Relaxed structures from a DFT study of Ni on Al's site paired with one Al vacancy in Ni2Al3 (P-3m1)

They can include metastable forms and reference structures, such as a clean host or a free molecule. Learned potentials proposed many of the starting structures, and made any amorphous part.

A periodic cell (Al79Ni55), relaxed in r2SCAN:
134
Lattice="-6.009 -10.4079 0 -12.018 0 0 0 0 -14.5993" pbc="T T T"
Al -8.012 -6.938 -14.596
Al -12.017 -0.001 -14.596
Ni -14.021 -8.098 -13.888
Ni -10.015 -8.096 -13.889
Ni -6.008 -8.095 -13.887
Ni -12.017 -4.625 -13.891
Ni -8.01 -4.625 -13.883
Ni -4.008 -4.625 -13.888
Ni -10.013 -1.156 -13.883
Ni -6.009 -1.157 -13.887
Ni -2.004 -1.157 -13.889
Al -16.023 -9.255 -12.885
Al -12.019 -9.253 -12.886
Al -8.011 -9.251 -12.886
Al -14.023 -5.784 -12.88
Al -10.009 -5.781 -12.885
Al -6.012 -5.78 -12.885
Al -12.013 -2.309 -12.885
Al -8.013 -2.314 -12.879
Al -4.008 -2.314 -12.886
Al -12.008 -4.62 -11.455
Al -14.026 -8.105 -11.435
Al -10.018 -8.089 -11.444
Al -5.999 -8.09 -11.44
Al -8.009 -4.613 -11.437
Al -4.017 -4.626 -11.435
Al -10.003 -1.161 -11.437
Al -6.023 -1.165 -11.442
Al -2 -1.163 -11.443
Ni -12.026 -9.255 -10.446
Ni -16.017 -9.248 -10.439
Ni -8.009 -9.25 -10.448
Ni -14.027 -5.786 -10.437
Ni -10.015 -5.779 -10.442
Ni -6.003 -5.778 -10.44
Ni -12.015 -2.315 -10.442
Ni -8.006 -2.31 -10.432
Ni -4.013 -2.319 -10.446
Al -10.002 -10.401 -9.749
Al -16.014 -6.933 -9.693
Al -12.019 -6.942 -9.747
Al -8.02 -6.944 -9.731
Al -2.006 -3.468 -9.747
Al -9.973 -3.446 -9.658
Al -0.008 -0.004 -9.731
Al -6.049 -3.451 -9.62
Al -8.016 -0.044 -9.62
Ni -12.012 -4.622 -9.084
Ni -14.015 -8.092 -9.015
Ni -10.019 -8.085 -9.018
Ni -6.009 -8.095 -9.02
Ni -8.025 -4.688 -9.043
Ni -4 -4.623 -9.015
Ni -1.996 -1.165 -9.018
Ni -10.075 -1.137 -9.043
Ni -5.955 -1.126 -9.05
Al -16.033 -9.277 -8.013
Al -12.009 -9.267 -8.011
Al -8.013 -9.252 -8.024
Al -6.036 -5.777 -8.013
Al -13.896 -5.71 -7.971
Al -10.114 -5.704 -7.969
Al -11.998 -2.438 -7.969
Al -4.015 -2.298 -8.011
Al -14.036 -8.095 -6.588
Al -10.006 -8.087 -6.59
Al -6.003 -8.092 -6.581
Ni -12.018 -4.625 -6.592
Al -4.013 -4.64 -6.589
Al -8.007 -4.475 -6.641
Al -9.882 -1.227 -6.641
Al -6.146 -1.236 -6.638
Al -1.991 -1.153 -6.59
Ni -16.021 -9.255 -5.582
Ni -12.024 -9.251 -5.583
Ni -8.009 -9.25 -5.585
Ni -14.039 -5.793 -5.562
Ni -10.003 -5.784 -5.565
Ni -6.01 -5.778 -5.582
Ni -12.013 -2.302 -5.565
Ni -4.008 -2.318 -5.583
Ni -8.015 -2.315 -5.456
Al -12.018 -6.9 -4.984
Al -13.987 -3.489 -4.984
Al -10.048 -3.489 -4.975
Al -8.015 -6.925 -4.898
Al -4.008 -6.94 -4.859
Al -6.008 -3.469 -4.862
Al -12.007 -0.01 -4.898
Al -8.011 0 -4.862
Al -4.016 -0.006 -4.907
Ni -14.012 -8.091 -4.158
Ni -10.02 -8.092 -4.164
Ni -6.014 -8.098 -4.158
Ni -8.02 -4.624 -4.166
Ni -3.998 -4.621 -4.158
Ni -10.018 -1.165 -4.166
Ni -6.005 -1.154 -4.165
Ni -2.002 -1.162 -4.164
Ni -12.019 -4.627 -4.147
Al -16.026 -9.257 -3.163
Al -8.017 -9.255 -3.168
Al -12.012 -9.238 -3.168
Al -14.006 -5.774 -3.154
Al -10.025 -5.777 -3.158
Al -6.015 -5.781 -3.163
Al -12.018 -2.324 -3.158
Al -3.991 -2.315 -3.168
Al -8.025 -2.321 -3.122
Al -14.022 -8.094 -1.717
Al -10.012 -8.092 -1.717
Al -6.011 -8.096 -1.716
Al -12.016 -4.625 -1.714
Al -8.015 -4.632 -1.711
Al -4.005 -4.628 -1.717
Al -10.021 -1.156 -1.711
Al -6.006 -1.155 -1.718
Al -1.998 -1.156 -1.717
Ni -16.026 -9.251 -0.714
Ni -12.017 -9.25 -0.716
Ni -8.011 -9.252 -0.715
Ni -14.023 -5.784 -0.708
Ni -10.012 -5.784 -0.711
Ni -6.009 -5.784 -0.714
Ni -12.018 -2.31 -0.711
Ni -8.012 -2.313 -0.705
Ni -4.004 -2.313 -0.716
Al -16.022 -6.938 0.001
Al -12.019 -6.937 0.001
Al -14.019 -3.471 0.001
Al -10.015 -3.47 -0.001
Al -6.01 -3.469 -0.005
Al -8.012 -0.002 -0.005
Al -4.006 -0.001 0

A periodic cell (Al79Ni55), relaxed in r2SCAN:
134
Lattice="-6.009 -10.4079 0 -12.018 0 0 0 0 -14.5993" pbc="T T T"
Al -12.017 -6.941 -14.595
Al -14.02 -3.471 -14.597
Al -10.014 -3.472 -14.597
Al -8.012 -0.002 -14.589
Al 0 -0.001 -14.573
Ni -14.016 -8.092 -13.882
Ni -10.017 -8.093 -13.885
Ni -6.012 -8.094 -13.888
Ni -12.016 -4.636 -13.877
Ni -8.007 -4.629 -13.895
Ni -4.009 -4.626 -13.889
Ni -10.015 -1.16 -13.885
Ni -6.008 -1.162 -13.893
Ni -2.004 -1.158 -13.882
Al -12.009 -9.262 -12.894
Al -16.012 -9.231 -12.873
Al -8.038 -9.232 -12.875
Al -14.035 -5.77 -12.888
Al -9.992 -5.78 -12.895
Al -6.012 -5.785 -12.888
Al -12.022 -2.349 -12.867
Al -8.011 -2.33 -12.884
Al -4.003 -2.317 -12.881
Al -13.945 -8.051 -11.421
Al -6.041 -8.084 -11.437
Al -10.068 -8.044 -11.409
Al -11.995 -4.741 -11.406
Al -8.014 -4.667 -11.434
Al -4.024 -4.641 -11.435
Al -10.021 -1.155 -11.448
Al -6.008 -1.152 -11.445
Al -1.998 -1.13 -11.439
Ni -16.016 -9.256 -10.453
Ni -12.025 -9.265 -10.459
Ni -9.973 -5.794 -10.455
Ni -8.011 -2.305 -10.451
Ni -8.02 -9.21 -10.448
Ni -14.032 -5.783 -10.447
Ni -6.044 -5.805 -10.445
Ni -12.017 -2.315 -10.444
Ni -4.006 -2.314 -10.444
Al -14.018 -3.474 -9.752
Al -14.019 -10.405 -9.716
Al -10.009 -10.395 -9.729
Al -6.018 -10.394 -9.732
Ni -11.991 -6.94 -9.733
Al -4.021 -6.939 -9.734
Al -10.009 -3.485 -9.738
Al -6.018 -3.485 -9.736
Ni -14.033 -8.097 -9.019
Ni -9.973 -8.086 -9.012
Ni -6.042 -8.074 -9.022
Ni -8.019 -4.67 -9.019
Ni -12.024 -4.615 -9.009
Ni -3.998 -4.623 -9.015
Ni -10.015 -1.158 -9.024
Ni -6.009 -1.157 -9.023
Ni -2.002 -1.166 -9.017
Al -11.995 -9.139 -8.061
Al -10.067 -5.836 -8.058
Al -16.041 -9.239 -8.032
Al -8.014 -9.213 -8.034
Al -13.944 -5.829 -8.046
Al -6.041 -5.796 -8.031
Al -12.017 -2.32 -8.023
Al -8.007 -2.342 -8.029
Al -4.012 -2.317 -8.019
Al -14.035 -8.11 -6.579
Al -9.992 -8.1 -6.572
Al -6.012 -8.095 -6.579
Al -12.008 -4.617 -6.574
Al -8.037 -4.647 -6.592
Al -3.994 -4.649 -6.595
Al -10.012 -1.155 -6.586
Al -6.013 -1.123 -6.6
Al -2.002 -1.141 -6.584
Ni -16.027 -9.254 -5.578
Ni -8.007 -9.251 -5.572
Ni -12.016 -9.244 -5.59
Ni -14.016 -5.787 -5.585
Ni -10.017 -5.787 -5.582
Ni -6.011 -5.786 -5.58
Ni -12.017 -2.31 -5.575
Ni -8.013 -2.314 -5.585
Ni -4.005 -2.312 -5.582
Al -12.017 -6.939 -4.872
Al -8.011 -6.94 -4.852
Al -4.007 -6.94 -4.869
Al -10.015 -3.471 -4.869
Al -6.009 -3.471 -4.895
Al -2.003 -3.47 -4.879
Al -8.011 -0.001 -4.871
Al -4.005 0 -4.87
Al 0.001 -0.001 -4.866
Ni -14.022 -8.097 -4.154
Ni -10.014 -8.097 -4.153
Ni -6.008 -8.097 -4.152
Ni -12.019 -4.625 -4.152
Ni -8.012 -4.626 -4.162
Ni -4.006 -4.626 -4.162
Ni -10.014 -1.157 -4.153
Ni -6.009 -1.157 -4.165
Ni -2.002 -1.158 -4.152
Al -16.023 -9.251 -3.154
Al -8.013 -9.253 -3.151
Al -12.016 -9.25 -3.162
Al -14.019 -5.783 -3.159
Al -10.017 -5.784 -3.157
Al -6.008 -5.781 -3.158
Al -12.019 -2.317 -3.152
Al -8.01 -2.316 -3.161
Al -4.006 -2.315 -3.16
Al -14.019 -8.097 -1.709
Al -10.017 -8.096 -1.711
Al -6.008 -8.098 -1.71
Al -12.016 -4.63 -1.706
Al -8.013 -4.627 -1.717
Al -4.005 -4.628 -1.714
Al -10.015 -1.157 -1.708
Al -6.01 -1.155 -1.716
Al -2.001 -1.156 -1.707
Ni -16.024 -9.254 -0.706
Ni -12.019 -9.255 -0.717
Ni -8.012 -9.254 -0.706
Ni -14.022 -5.782 -0.714
Ni -10.014 -5.783 -0.715
Ni -6.008 -5.783 -0.716
Ni -12.018 -2.315 -0.703
Ni -8.011 -2.313 -0.716
Ni -4.005 -2.314 -0.715
Al -8.012 -6.94 -0.016
Al -4.007 -6.94 0
Al -6.008 -3.471 -0.002
Al -4.006 -0.001 0.001

A periodic cell (Al79Ni55), relaxed in r2SCAN:
134
Lattice="-6.009 -10.4079 0 -12.018 0 0 0 0 -14.5993" pbc="T T T"
Al -12.017 -6.938 -14.594
Al -12.017 -0.001 -14.578
Ni -14.016 -8.092 -13.883
Ni -10.019 -8.092 -13.883
Ni -6.008 -8.095 -13.886
Ni -12.017 -4.629 -13.88
Ni -8.009 -4.623 -13.893
Ni -4.007 -4.623 -13.893
Ni -10.015 -1.157 -13.88
Ni -6.008 -1.163 -13.893
Ni -2.002 -1.158 -13.88
Al -12.017 -9.271 -12.896
Al -15.998 -9.24 -12.873
Al -8.037 -9.24 -12.873
Al -14.033 -5.772 -12.896
Al -10.001 -5.772 -12.895
Al -6.008 -5.78 -12.88
Al -12.017 -2.338 -12.867
Al -8.015 -2.314 -12.885
Al -4.002 -2.314 -12.885
Al -6.008 -8.111 -11.441
Al -13.944 -8.043 -11.419
Al -10.09 -8.043 -11.419
Al -12.017 -4.697 -11.432
Al -8.028 -4.625 -11.436
Al -3.988 -4.624 -11.436
Al -10.034 -1.162 -11.442
Al -6.008 -1.164 -11.445
Al -1.982 -1.163 -11.442
Ni -12.017 -9.266 -10.46
Ni -16.028 -9.247 -10.446
Ni -8.006 -9.247 -10.446
Ni -14.025 -5.774 -10.448
Ni -10.01 -5.774 -10.448
Ni -6.008 -5.781 -10.445
Ni -12.017 -2.326 -10.423
Ni -8.015 -2.323 -10.444
Ni -4.001 -2.323 -10.444
Al -14.011 -10.403 -9.761
Al -10.023 -10.403 -9.761
Ni -12.017 -6.962 -9.749
Al -16.022 -6.938 -9.727
Al -8.013 -6.938 -9.727
Al -6.008 -3.47 -9.727
Al -13.982 -3.453 -9.623
Al -10.052 -3.454 -9.624
Al -12.017 -0.043 -9.638
Ni -12.017 -4.678 -9.064
Ni -9.961 -1.128 -9.051
Ni -2.055 -1.127 -9.051
Ni -14.028 -8.102 -9.016
Ni -10.006 -8.102 -9.016
Ni -6.008 -8.101 -9.022
Ni -8.016 -4.625 -9.019
Ni -4 -4.625 -9.019
Ni -6.008 -1.154 -9.021
Al -12.017 -9.165 -8.051
Al -16.012 -9.274 -8.016
Al -8.022 -9.274 -8.016
Al -13.922 -5.826 -8.038
Al -10.113 -5.826 -8.038
Al -6.008 -5.777 -8.021
Al -8.023 -2.295 -8.012
Al -3.994 -2.295 -8.012
Al -14.041 -8.101 -6.576
Al -9.994 -8.101 -6.576
Al -6.008 -8.099 -6.584
Al -8.038 -4.636 -6.596
Al -3.978 -4.636 -6.596
Al -12.017 -4.429 -6.647
Al -10.157 -1.236 -6.638
Al -1.86 -1.236 -6.638
Al -6.008 -1.135 -6.594
Ni -16.033 -9.257 -5.578
Ni -8.001 -9.256 -5.578
Ni -12.017 -9.245 -5.59
Ni -14.012 -5.775 -5.593
Ni -10.022 -5.775 -5.593
Ni -6.008 -5.782 -5.583
Ni -8.018 -2.315 -5.584
Ni -3.998 -2.315 -5.584
Ni -12.017 -2.307 -5.449
Al -6.008 -10.406 -4.859
Al -16.019 -6.939 -4.871
Al -12.017 -6.925 -4.912
Al -8.015 -6.939 -4.871
Al -10.014 -3.468 -4.864
Al -6.008 -3.466 -4.893
Al -2.002 -3.468 -4.864
Al -8.022 -0.005 -4.904
Al -3.994 -0.006 -4.905
Ni -14.016 -8.097 -4.158
Ni -10.018 -8.097 -4.158
Ni -6.008 -8.093 -4.152
Ni -12.017 -4.629 -4.165
Ni -8.011 -4.625 -4.162
Ni -4.006 -4.625 -4.162
Ni -10.01 -1.153 -4.159
Ni -6.008 -1.151 -4.166
Ni -2.007 -1.153 -4.159
Al -16.015 -9.252 -3.157
Al -8.019 -9.252 -3.157
Al -12.017 -9.248 -3.168
Al -14.012 -5.786 -3.166
Al -10.022 -5.786 -3.166
Al -6.008 -5.78 -3.16
Al -8.01 -2.306 -3.164
Al -4.006 -2.306 -3.164
Al -12.017 -2.314 -3.113
Al -14.016 -8.094 -1.712
Al -10.018 -8.094 -1.712
Al -6.008 -8.099 -1.712
Al -12.017 -4.631 -1.71
Al -8.016 -4.626 -1.719
Al -4.001 -4.625 -1.719
Al -10.012 -1.153 -1.706
Al -6.008 -1.153 -1.718
Al -2.004 -1.153 -1.706
Ni -16.022 -9.251 -0.707
Ni -12.017 -9.252 -0.718
Ni -8.012 -9.251 -0.707
Ni -14.021 -5.782 -0.718
Ni -10.014 -5.782 -0.718
Ni -6.008 -5.782 -0.715
Ni -12.017 -2.312 -0.699
Ni -8.01 -2.313 -0.717
Ni -4.006 -2.313 -0.717
Al -8.011 -6.938 -0.002
Al -4.006 -6.938 -0.002
Al -14.019 -3.468 -0.005
Al -10.015 -3.468 -0.005
Al -6.008 -3.471 -0.003
Al -8.011 -0.001 0.001
Al -4.005 -0.001 0.001

A periodic cell (Al79Ni55), relaxed in r2SCAN:
134
Lattice="-6.009 -10.4079 0 -12.018 0 0 0 0 -14.5993" pbc="T T T"
Ni -14.021 -8.095 -13.88
Ni -10.014 -8.098 -13.896
Ni -6.006 -8.094 -13.879
Ni -12.018 -4.626 -13.894
Ni -8.01 -4.625 -13.882
Ni -4.006 -4.626 -13.88
Ni -10.013 -1.155 -13.882
Ni -6.01 -1.157 -13.89
Ni -2.004 -1.155 -13.896
Al -16.023 -9.255 -12.879
Al -12.016 -9.253 -12.89
Al -8.01 -9.251 -12.891
Al -14.019 -5.781 -12.878
Al -10.01 -5.78 -12.896
Al -6.011 -5.78 -12.879
Al -12.013 -2.311 -12.896
Al -8.016 -2.315 -12.881
Al -4.006 -2.311 -12.89
Al -10.013 -8.094 -11.451
Al -12.014 -4.624 -11.46
Al -2.001 -1.156 -11.451
Al -14.015 -8.107 -11.431
Al -6.007 -8.094 -11.432
Al -8.001 -4.618 -11.432
Al -4.013 -4.615 -11.431
Al -10.002 -1.151 -11.432
Al -6.018 -1.162 -11.446
Ni -10.015 -5.796 -10.465
Ni -12.03 -2.307 -10.465
Ni -16.014 -9.26 -10.432
Ni -12.017 -9.248 -10.448
Ni -8.006 -9.249 -10.445
Ni -14.012 -5.777 -10.419
Ni -6.011 -5.77 -10.432
Ni -8 -2.307 -10.439
Ni -4.003 -2.314 -10.447
Al -10.004 -10.402 -9.752
Al -10 -3.461 -9.803
Al -16.011 -6.932 -9.689
Al -12.02 -6.937 -9.733
Al -8.014 -6.927 -9.716
Al -14.021 -3.472 -9.733
Al -12.008 -0.008 -9.716
Al -6.04 -3.446 -9.63
Al -8.007 -0.039 -9.63
Ni -11.976 -4.602 -9.076
Ni -5.959 -1.128 -9.054
Ni -14.016 -8.095 -9.017
Ni -10.015 -8.091 -9.026
Ni -6.005 -8.093 -9.02
Ni -8.059 -4.625 -9.002
Ni -4.003 -4.622 -9.017
Ni -10.038 -1.198 -9.001
Ni -1.999 -1.159 -9.025
Al -16.026 -9.258 -8.016
Al -12.012 -9.27 -8.015
Al -8.011 -9.251 -8.023
Al -10.087 -5.805 -8.015
Al -6.016 -5.781 -8.016
Al -13.906 -5.716 -7.959
Al -12.074 -2.365 -8.015
Al -4.019 -2.299 -8.015
Ni -10.014 -3.469 -7.301
Al -14.026 -8.077 -6.586
Al -10.013 -8.089 -6.586
Al -6.009 -8.096 -6.578
Al -7.955 -4.574 -6.587
Al -3.993 -4.64 -6.586
Al -6.123 -1.223 -6.643
Al -1.996 -1.158 -6.586
Al -9.943 -1.134 -6.587
Ni -16.024 -9.256 -5.576
Ni -12.023 -9.252 -5.585
Ni -8.016 -9.254 -5.582
Ni -6.013 -5.78 -5.576
Ni -9.992 -5.74 -5.6
Ni -11.97 -2.314 -5.6
Ni -4.008 -2.317 -5.585
Ni -14.071 -5.811 -5.548
Ni -8.053 -2.337 -5.525
Al -12.022 -6.9 -4.972
Al -13.989 -3.493 -4.972
Al -8.021 -6.931 -4.886
Al -6.009 -3.467 -4.869
Al -12.016 -0.012 -4.886
Al -8.009 -0.002 -4.869
Al -4.018 -0.007 -4.913
Al -4.017 -6.945 -4.85
Al -10.029 -3.478 -4.799
Ni -14.021 -8.098 -4.154
Ni -10.024 -8.087 -4.17
Ni -6.014 -8.098 -4.157
Ni -12.029 -4.633 -4.163
Ni -4.009 -4.625 -4.154
Ni -6.017 -1.161 -4.182
Ni -2.001 -1.169 -4.17
Ni -7.999 -4.632 -4.137
Ni -10.014 -1.143 -4.137
Al -16.025 -9.253 -3.15
Al -8.014 -9.253 -3.17
Al -12.023 -9.24 -3.171
Al -14.011 -5.777 -3.156
Al -10.027 -5.788 -3.17
Al -6.011 -5.783 -3.15
Al -12.029 -2.321 -3.17
Al -3.998 -2.324 -3.171
Al -8.015 -2.315 -3.141
Al -14.022 -8.094 -1.712
Al -10.015 -8.091 -1.722
Al -6.01 -8.096 -1.711
Al -12.014 -4.624 -1.721
Al -8.016 -4.628 -1.706
Al -4.005 -4.628 -1.712
Al -10.019 -1.159 -1.706
Al -6.011 -1.158 -1.724
Al -2 -1.159 -1.722
Ni -12.017 -9.252 -0.722
Ni -8.014 -9.253 -0.723
Ni -16.025 -9.249 -0.705
Ni -14.02 -5.782 -0.712
Ni -10.016 -5.784 -0.719
Ni -6.007 -5.785 -0.705
Ni -12.02 -2.314 -0.719
Ni -8.011 -2.313 -0.707
Ni -4.006 -2.313 -0.722
Al -16.021 -6.938 0.001
Al -12.019 -6.938 0
Al -8.012 -6.939 -0.001
Al -14.02 -3.471 0
Al -10.015 -3.47 -0.001
Al -6.009 -3.468 -0.002
Al -8.011 -0.001 -0.002
Al -4.008 -0.002 -0.004
Al 0.001 -0.001 -0.001
